Relaxed structures from a DFT study of Ge on C's site at the extrinsic stacking fault on (111) in SiC (F-43m)

They can include metastable forms and reference structures, such as a clean host or a free molecule. Learned potentials proposed many of the starting structures, and made any amorphous part.

A guest at one site (C119GeSi120), relaxed in r2SCAN:
240
Lattice="9.2414 -5.3355 0 0 10.671 0 0 0 25.1666" pbc="T T T"
Si 7.701 -2.668 -0.002
Si 4.62 2.668 -0.002
Si 1.54 8.004 -0.002
Si 3.303 -0.129 0.09
Si 1.54 2.925 0.09
Si 9.018 5.207 0.09
C 4.631 -2.672 1.891
C 7.704 -2.67 1.887
C 6.17 -0.007 1.892
C 4.617 2.666 1.887
C 7.69 2.663 1.891
C 0.001 5.347 1.891
C 3.078 5.347 1.891
C 6.151 5.328 1.892
C 1.54 8.007 1.887
C 3.123 -0.025 1.955
C 1.54 2.717 1.955
C 9.198 5.311 1.955
Si 9.237 -3.555 2.525
Si 7.709 -0.89 2.519
Si 3.084 1.781 2.525
Si 6.156 1.771 2.519
Si 9.237 1.786 2.519
Si 4.612 4.446 2.519
Si 3.084 7.122 2.519
Si 6.165 7.107 2.519
Si 1.54 9.777 2.525
Si 4.649 -0.906 2.559
Si 7.672 4.43 2.559
Si 1.54 4.479 2.559
C 1.54 -0.89 4.412
C 4.637 -0.899 4.433
C 7.706 -0.891 4.407
C -0.001 1.779 4.412
C 3.081 1.779 4.412
C 6.157 1.775 4.407
C 9.24 1.783 4.407
C 4.616 4.445 4.407
C 7.685 4.437 4.433
C 1.54 4.465 4.433
C 3.081 7.119 4.407
C 6.164 7.111 4.407
Si 3.083 -1.778 5.04
Si 6.171 -1.785 5.045
Si 1.54 0.889 5.036
Si 4.621 0.886 5.04
Si 7.701 0.889 5.032
Si 0.002 3.559 5.04
Si 3.078 3.559 5.04
Si 6.15 3.551 5.045
Si 9.238 3.558 5.04
Si 1.54 6.237 5.045
Si 4.62 6.225 5.032
Si 7.7 6.222 5.04
C 7.701 -4.447 6.924
C 3.081 -1.778 6.924
C 6.167 -1.782 6.927
C 1.54 0.889 6.922
C 4.621 0.889 6.924
C 7.701 0.889 6.918
C 0 3.557 6.924
C 3.08 3.557 6.924
C 6.155 3.554 6.927
C 1.54 6.231 6.927
C 4.621 6.225 6.918
C -0.001 8.893 6.924
Si 4.622 -2.668 7.546
Si 0 0 7.547
Si 3.08 0 7.547
Si 6.162 -0.001 7.546
Si 1.54 2.668 7.547
Si 7.7 2.667 7.546
Si 0 5.337 7.546
Si 3.08 5.337 7.546
Si 6.16 5.335 7.546
Si 7.704 -2.669 7.551
Si 4.618 2.666 7.551
Si 1.54 8.006 7.551
C 4.621 -2.668 9.43
C 7.703 -2.668 9.433
C 0 0 9.431
C 3.08 0 9.431
C 6.162 0 9.43
C 1.54 2.668 9.431
C 4.619 2.667 9.433
C 7.701 2.667 9.43
C 0 5.336 9.43
C 3.081 5.336 9.43
C 6.16 5.335 9.43
C 1.54 8.005 9.433
Si 6.161 -3.557 10.06
Si 1.54 -0.889 10.062
Si 4.621 -0.889 10.06
Si 7.702 -0.889 10.06
Si 0.001 1.778 10.062
Si 3.08 1.778 10.062
Si 6.161 1.778 10.06
Si 1.54 4.447 10.06
Si 4.62 4.446 10.06
Si 7.701 4.446 10.06
Si 0 7.114 10.06
Si 3.081 7.114 10.06
C 6.161 -3.557 11.949
C 4.621 -0.889 11.949
C 7.701 -0.889 11.949
C 6.161 1.779 11.949
C 1.54 4.447 11.949
C 4.621 4.446 11.949
C 7.701 4.446 11.949
C 0 7.114 11.949
C 3.081 7.114 11.949
C 1.54 -0.889 11.951
C 0 1.779 11.951
C 3.08 1.779 11.951
Si 4.621 -2.668 12.572
Si 7.701 -2.667 12.572
Si 0 0 12.572
Si 3.081 0 12.572
Si 6.161 0 12.571
Si 1.54 2.668 12.572
Si 4.621 2.668 12.572
Si 7.701 2.667 12.571
Si 0 5.336 12.571
Si 3.081 5.336 12.571
Si 6.161 5.336 12.571
Si 1.54 8.003 12.572
C 4.62 -2.668 14.454
C 7.7 -2.667 14.455
C 0 0 14.455
C 3.081 0 14.455
C 6.161 0.001 14.454
C 1.54 2.669 14.455
C 4.622 2.669 14.455
C 7.702 2.667 14.454
C -0.001 5.336 14.454
C 3.081 5.336 14.454
C 6.161 5.337 14.454
C 1.54 8.002 14.455
Si 7.7 -4.446 15.084
Si 3.081 -1.779 15.084
Si 6.158 -1.777 15.084
Si 1.54 0.89 15.084
Si 4.622 0.89 15.084
Si 7.701 0.89 15.087
Si -0.001 3.558 15.084
Si 3.081 3.558 15.084
Si 6.164 3.559 15.084
Si 1.54 6.222 15.084
Si 4.621 6.225 15.087
Si 0 8.892 15.084
C 7.699 -4.444 16.973
C 6.154 -1.774 16.971
C 9.239 -1.778 16.973
C 1.54 0.89 16.974
C 4.622 0.892 16.973
C 7.701 0.89 16.979
C 3.083 3.558 16.973
C 6.167 3.561 16.971
C 1.54 6.218 16.971
C 4.621 6.225 16.979
C 0.001 8.891 16.973
C 3.079 8.891 16.973
Si 4.618 -2.667 17.602
Si 7.692 -2.662 17.588
Si 3.082 -0.001 17.593
Si 6.159 0.002 17.602
Si 1.54 2.67 17.593
Si 4.629 2.673 17.588
Si 7.703 2.669 17.602
Si -0.001 5.334 17.602
Si 3.081 5.334 17.602
Si 6.162 5.337 17.602
Si 9.239 5.335 17.593
Si 1.54 7.993 17.589
C 7.683 -2.657 19.464
C 3.082 -0.001 19.477
C 6.158 0.003 19.49
C 9.24 -0.003 19.49
C 1.54 2.67 19.477
C 4.638 2.679 19.464
C 7.705 2.669 19.49
C 3.081 5.332 19.49
C 6.163 5.339 19.49
C 9.239 5.335 19.477
C 1.54 7.983 19.464
C 4.616 8.004 19.49
Si 6.157 -3.553 20.115
Si 9.216 -3.542 20.074
Si 4.619 -0.888 20.117
Si 7.696 -0.887 20.115
Si 3.105 1.793 20.074
Si 6.164 1.782 20.115
Si 1.54 4.445 20.117
Si 4.625 4.448 20.115
Si 7.703 4.448 20.117
Si 0.001 7.11 20.115
Si 3.079 7.11 20.115
Si 1.54 9.753 20.074
C 9.201 -3.533 21.939
C 3.12 1.802 21.939
C 1.54 9.735 21.939
C 6.157 -3.554 22.006
C 4.62 -0.889 22.009
C 7.696 -0.887 22.006
C 6.164 1.782 22.006
C 1.54 4.446 22.009
C 4.625 4.448 22.006
C 7.701 4.447 22.009
C 0 7.11 22.006
C 3.079 7.11 22.006
Si 1.54 0.889 22.36
Si 6.161 -1.779 22.64
Si 9.239 -1.771 22.634
Si 4.628 0.888 22.634
Si 7.701 0.89 22.637
Si 3.082 3.564 22.634
Si 6.16 3.557 22.64
Si 9.236 3.552 22.634
Si 1.54 6.226 22.64
Si 4.62 6.225 22.637
Si 7.693 6.223 22.634
Si 3.085 8.887 22.634
C 6.168 -1.783 24.532
C 9.205 -1.71 24.532
Ge 1.54 0.889 24.527
C 4.697 0.886 24.532
C 7.701 0.889 24.528
C 9.2 3.492 24.532
C 3.116 3.625 24.532
C 6.153 3.553 24.532
C 1.54 6.233 24.532
C 4.62 6.225 24.528
C 7.624 6.222 24.532
C 3.121 8.827 24.532
Si 6.202 -0.009 25.162
Si 9.228 0.04 25.162
Si 7.672 2.637 25.162
Si 6.119 5.327 25.162
Si 3.093 5.376 25.162
Si 4.649 7.972 25.162

A guest at one site (C119GeSi120), relaxed in r2SCAN:
240
Lattice="9.2414 -5.3355 0 0 10.671 0 0 0 25.1666" pbc="T T T"
C 4.629 -2.671 1.88
C 7.666 -2.599 1.881
Ge 0.001 0.001 1.875
C 3.158 -0.002 1.881
C 6.162 0.001 1.876
C 7.661 2.603 1.881
C 1.577 2.737 1.881
C 4.615 2.665 1.88
C 0.001 5.345 1.88
C 3.081 5.336 1.876
C 6.085 5.333 1.88
C 1.582 7.939 1.881
Si 6.162 -3.556 2.514
Si 4.663 -0.897 2.511
Si 7.689 -0.848 2.511
Si 6.134 1.748 2.511
Si 3.081 1.779 2.514
Si 4.581 4.438 2.51
Si 1.554 4.487 2.511
Si 0.001 7.115 2.514
Si 3.11 7.084 2.511
Si 1.764 -1.017 2.605
Si 0.001 2.037 2.605
Si 7.479 4.318 2.605
C 6.165 -3.558 4.402
C 4.631 -0.896 4.407
C 7.704 -0.877 4.407
C 3.078 1.777 4.402
C 6.151 1.775 4.407
C 4.612 4.44 4.407
C 1.539 4.459 4.407
C 0.001 7.119 4.402
C 3.092 7.11 4.407
C 1.584 -0.913 4.47
C 0.001 1.829 4.47
C 7.659 4.422 4.47
Si 7.698 -4.443 5.04
Si 6.17 -1.778 5.034
Si 1.545 0.892 5.04
Si 4.617 0.883 5.034
Si 7.698 0.898 5.034
Si 3.073 3.557 5.034
Si 1.545 6.233 5.034
Si 4.626 6.218 5.034
Si 0.001 8.889 5.04
Si 3.11 -1.794 5.074
Si 6.133 3.541 5.073
Si 0.001 3.591 5.074
C 7.701 -4.445 6.927
C 3.097 -1.787 6.948
C 6.166 -1.78 6.922
C 1.541 0.89 6.927
C 4.618 0.887 6.922
C 7.701 0.895 6.922
C 6.145 3.548 6.948
C 0.001 3.576 6.948
C 3.077 3.556 6.922
C 1.542 6.23 6.922
C 4.625 6.222 6.922
C 0.001 8.892 6.927
Si 6.162 0.001 7.547
Si 3.081 5.336 7.547
Si 4.632 -2.673 7.56
Si 7.704 -2.665 7.554
Si 0.001 0.001 7.55
Si 3.082 -0.002 7.554
Si 1.539 2.671 7.554
Si 4.611 2.662 7.56
Si 7.699 2.669 7.554
Si 0.001 5.348 7.56
Si 6.161 5.333 7.554
Si 1.544 8.005 7.554
C 4.627 -2.671 9.441
C 7.702 -2.667 9.438
C 0 0 9.436
C 3.081 0 9.438
C 6.161 0 9.433
C 1.54 2.668 9.438
C 4.616 2.665 9.441
C 7.701 2.668 9.438
C 0 5.342 9.441
C 3.081 5.336 9.433
C 6.161 5.335 9.438
C 1.541 8.004 9.438
Si 6.164 -3.558 10.07
Si 1.541 -0.889 10.066
Si 4.622 -0.89 10.066
Si 7.702 -0.888 10.066
Si 0 1.779 10.066
Si 3.078 1.777 10.07
Si 6.16 1.778 10.066
Si 1.54 4.448 10.066
Si 4.62 4.446 10.066
Si 7.702 4.447 10.066
Si 0 7.117 10.07
Si 3.082 7.114 10.066
C 6.162 -3.558 11.958
C 1.54 -0.889 11.956
C 4.621 -0.889 11.955
C 7.701 -0.889 11.955
C 0 1.779 11.956
C 3.08 1.778 11.958
C 6.161 1.778 11.955
C 1.54 4.447 11.955
C 4.62 4.446 11.955
C 7.701 4.446 11.956
C 0 7.115 11.958
C 3.081 7.114 11.955
Si 4.621 -2.668 12.578
Si 7.702 -2.667 12.579
Si 0 0 12.578
Si 3.081 0 12.579
Si 6.161 0 12.578
Si 1.54 2.668 12.579
Si 4.62 2.668 12.578
Si 7.701 2.668 12.579
Si 0 5.336 12.578
Si 3.081 5.336 12.578
Si 6.161 5.335 12.579
Si 1.541 8.003 12.579
C 4.621 -2.668 14.462
C 7.701 -2.667 14.462
C 0 0 14.462
C 3.081 0 14.462
C 6.161 0 14.461
C 1.54 2.668 14.462
C 4.621 2.668 14.462
C 7.701 2.667 14.462
C 0 5.335 14.462
C 3.081 5.336 14.461
C 6.161 5.336 14.462
C 1.54 8.003 14.462
Si 7.701 -4.446 15.091
Si 3.08 -1.778 15.091
Si 6.161 -1.778 15.092
Si 1.54 0.889 15.091
Si 4.621 0.889 15.092
Si 7.701 0.889 15.092
Si 0 3.557 15.091
Si 3.081 3.557 15.092
Si 6.161 3.557 15.091
Si 1.54 6.224 15.092
Si 4.62 6.225 15.092
Si 0 8.892 15.091
C 7.701 -4.446 16.98
C 3.079 -1.778 16.979
C 6.16 -1.778 16.981
C 1.541 0.89 16.98
C 4.622 0.89 16.981
C 7.701 0.888 16.981
C 0 3.555 16.979
C 3.082 3.558 16.981
C 6.163 3.558 16.979
C 1.54 6.224 16.981
C 4.62 6.226 16.981
C 0 8.892 16.98
Si 4.618 -2.666 17.602
Si 7.701 -2.667 17.603
Si 0 0 17.603
Si 3.081 0 17.603
Si 6.161 0 17.606
Si 1.541 2.668 17.603
Si 4.624 2.67 17.602
Si 7.701 2.667 17.603
Si 0 5.332 17.602
Si 3.081 5.336 17.606
Si 6.16 5.336 17.603
Si 1.54 8.003 17.603
C 4.614 -2.664 19.484
C 7.699 -2.667 19.486
C 0 0 19.486
C 3.082 0.002 19.486
C 6.161 0 19.493
C 1.543 2.668 19.486
C 4.628 2.672 19.484
C 7.702 2.666 19.486
C 0 5.328 19.484
C 3.081 5.336 19.493
C 6.16 5.338 19.486
C 1.54 8.001 19.486
Si 6.152 -3.552 20.104
Si 1.542 -0.89 20.109
Si 4.619 -0.887 20.117
Si 7.701 -0.891 20.117
Si 0 1.781 20.109
Si 3.09 1.784 20.104
Si 6.163 1.78 20.117
Si 1.541 4.444 20.117
Si 4.623 4.448 20.117
Si 7.7 4.446 20.109
Si 0 7.104 20.104
Si 3.079 7.115 20.117
C 6.143 -3.546 21.98
C 1.542 -0.89 21.992
C 4.618 -0.886 22.006
C 7.7 -0.893 22.006
C 0.001 1.781 21.992
C 3.099 1.79 21.98
C 6.166 1.78 22.006
C 1.542 4.443 22.006
C 4.624 4.45 22.006
C 7.7 4.446 21.992
C 0.001 7.094 21.98
C 3.077 7.115 22.006
Si 7.677 -4.431 22.589
Si 3.079 -1.777 22.632
Si 6.157 -1.776 22.63
Si 1.566 0.904 22.589
Si 4.625 0.893 22.63
Si 7.703 0.885 22.63
Si 0.001 3.556 22.632
Si 3.086 3.559 22.63
Si 6.163 3.559 22.632
Si 1.54 6.22 22.63
Si 4.618 6.229 22.63
Si 0.001 8.864 22.589
C 7.661 -4.422 24.454
C 3.081 -1.778 24.524
C 6.157 -1.776 24.521
C 1.582 0.914 24.454
C 4.625 0.893 24.521
C 7.703 0.886 24.521
C 0.001 3.558 24.524
C 3.086 3.56 24.521
C 6.162 3.558 24.524
C 1.54 6.221 24.521
C 4.618 6.228 24.521
C 0.001 8.846 24.454
Si 0.001 0.001 24.874
Si 7.7 -2.66 25.149
Si 3.089 -0.001 25.149
Si 1.543 2.676 25.149
Si 7.697 2.663 25.149
Si 6.154 5.335 25.149
Si 1.546 7.999 25.149
Si 4.622 -2.667 25.156
Si 6.162 0.001 25.152
Si 4.621 2.668 25.155
Si 0.001 5.337 25.156
Si 3.081 5.336 25.152
